Trigonal Sc2MnOs2Sn from first principles

This crystal was modelled from Sc2Ru3Sn (P-3m1; itself a constructed crystal) by replacing 33.3% of the Ru by Mn in an ordered pattern, then replacing Ru by Os.

We optimised the atoms and lattice with plane-wave r2SCAN in our DFT code, keeping the symmetry. We then ran PBEsol+SOC (VASP) on the result. For comparison we relaxed it with PBEsol (our DFT code).

Computing times, on virtual CPUs of a shared AMD EPYC server
Method | k-points | One run
r2SCAN (our DFT code) | 9×9×7 | 62 s on 1 CPU
PBEsol (our DFT code) | 9×9×7 | 46 s on 1 CPU
PBEsol+SOC (VASP) | 9×9×7 | not given
v2-sregTM (VASP) | 9×9×7 | not given
r2SCAN+rVV10 (our DFT code) | 9×9×7 | 41 s on 1 CPU
PBEsol+DMFT (w2dynamics) | 12×12×8 | not given
One run is the wall time to compute the 6-atom cell from scratch, at fixed geometry with those k-points, plus any analysis of its bands, orbitals and charges, which differs between methods. DMFT's k-points and times are for primitive cells, which can have fewer atoms, and one run covers its bands and all the iterations of its loop.

r2SCAN tends to overstate a metal's moments. The formation energy's elemental references include antiferromagnetic fcc Mn. The density of states is a broadened average over interpolated bands, and can be 20% or more from the value at the Fermi level itself. Bulk Sc2MnOs2Sn was computed with parallel spins. At its relaxed geometry under PBEsol, the lower of two antiparallel starts ends within 15 meV per magnetic atom, so the true order is left open. That test may not hold for r2SCAN, which finds much larger moments.

Property | r2SCAN | PBEsol | PBEsol+SOC
Formation energy (eV/atom) | −0.288 | −0.160 | n/a
Spin moment per atom (μB) | 0.51 | 0.48 | 0.49
Volume per atom (Å³) | 16.88 | 16.28 | n/a
Bulk modulus (GPa) | n/a | 161 | n/a
Density of states at E_F (states/eV per atom) | 0.28 | 0.46 | 0.44
Shear modulus (GPa) | n/a | 77 | n/a

It has no band gap in r2SCAN, and the states at the Fermi level are mainly Sc d and Os d. All-electron LDA in the program FLEUR disagrees on the density of states at E_F, giving 0.69 states/eV per atom. Dynamical mean-field theory (PBEsol+DMFT in w2dynamics; U = 6 eV and J = 0.76 eV on Mn d) describes the paramagnet at 600 K. Such results depend on U and J. The paramagnet is a metal whose carriers scatter strongly off the large moments of Mn, so no mass enhancement is given. It has unscreened d moments of up to 3.2 μB.

At 0 K, r2SCAN finds no imaginary vibration at the zone centre.

The crystal is trigonal (P-3m1). Its primitive cell in POSCAR format:
Sc2MnOs2Sn
1.0
4.5829 0 0
-2.2914 3.9689 0
0 0 5.5675
Sc Mn Os Sn
2 1 2 1
Direct
0.3333 0.6667 0.1821
0.6667 0.3333 0.8179
0 0 0
0.3333 0.6667 0.6834
0.6667 0.3333 0.3166
0 0 0.5